Relaxed structures from a DFT study of gaseous ZrF2(NMe2)2; name: bis(dimethylamido)difluorozirconium

They can include metastable forms and fragments. An ion may have rearranged or come apart. Learned potentials proposed many of the starting structures.

The neutral form of ZrF2(NMe2)2 (4 C, 2 F, 12 H, 2 N and 1 Zr atoms, singlet), relaxed in ωB97X-D3(BJ):
21
pbc="F F F"
Zr -0.123 1.275 0.311
F -0.714 2.728 -0.818
F 0.513 1.913 2.031
C 1.647 -1.057 -0.97
N 1.41 0.315 -0.581
C 2.522 1.208 -0.865
H 2.527 -1.482 -0.45
H 0.772 -1.677 -0.721
H 1.828 -1.148 -2.058
H 3.441 0.911 -0.326
H 2.285 2.242 -0.547
H 2.752 1.253 -1.947
C -1.287 -1.058 1.616
N -1.569 -0.099 0.56
C -2.841 -0.301 -0.103
H -0.308 -0.842 2.085
H -1.241 -2.094 1.228
H -2.046 -1.024 2.42
H -2.99 0.463 -0.882
H -3.686 -0.231 0.607
H -2.891 -1.295 -0.588

The cation of ZrF2(NMe2)2 (4 C, 2 F, 12 H, 2 N and 1 Zr atoms, charge +1, doublet), relaxed in ωB97X-D3(BJ):
21
pbc="F F F"
Zr 0.044 1.152 1.092
F -0.252 2.928 0.49
F 0.82 0.711 2.768
C 2.343 -0.77 -0.04
N 1.49 0.35 -0.359
C 1.612 0.882 -1.695
H 3.399 -0.506 -0.231
H 2.226 -1.072 1.01
H 2.095 -1.621 -0.701
H 2.64 1.262 -1.845
H 0.899 1.701 -1.862
H 1.448 0.08 -2.436
C -1.648 -1.348 1.266
N -1.432 -0.063 0.603
C -2.44 0.277 -0.398
H -0.872 -1.528 2.027
H -1.617 -2.171 0.532
H -2.629 -1.367 1.768
H -2.233 1.266 -0.838
H -3.444 0.309 0.056
H -2.449 -0.472 -1.208

The anion of ZrF2(NMe2)2 (4 C, 2 F, 12 H, 2 N and 1 Zr atoms, charge -1, doublet), relaxed in ωB97X-D3(BJ):
21
pbc="F F F"
Zr -0.208 -0.567 -0.82
F -2.021 -1.127 -0.19
F 1.535 -0.193 -1.724
C -2.112 1.958 -0.619
N -0.853 1.437 -1.099
C 0.006 2.509 -1.548
H -2.763 1.141 -0.275
H -1.98 2.671 0.229
H -2.658 2.518 -1.413
H 0.968 2.11 -1.903
H -0.454 3.083 -2.384
H 0.219 3.249 -0.742
C 0.057 -2.328 1.801
N 0.746 -1.724 0.684
C 2.177 -1.791 0.87
H 0.331 -3.4 1.927
H 0.3 -1.829 2.769
H -1.033 -2.274 1.658
H 2.7 -1.324 0.022
H 2.535 -2.843 0.954
H 2.508 -1.275 1.802
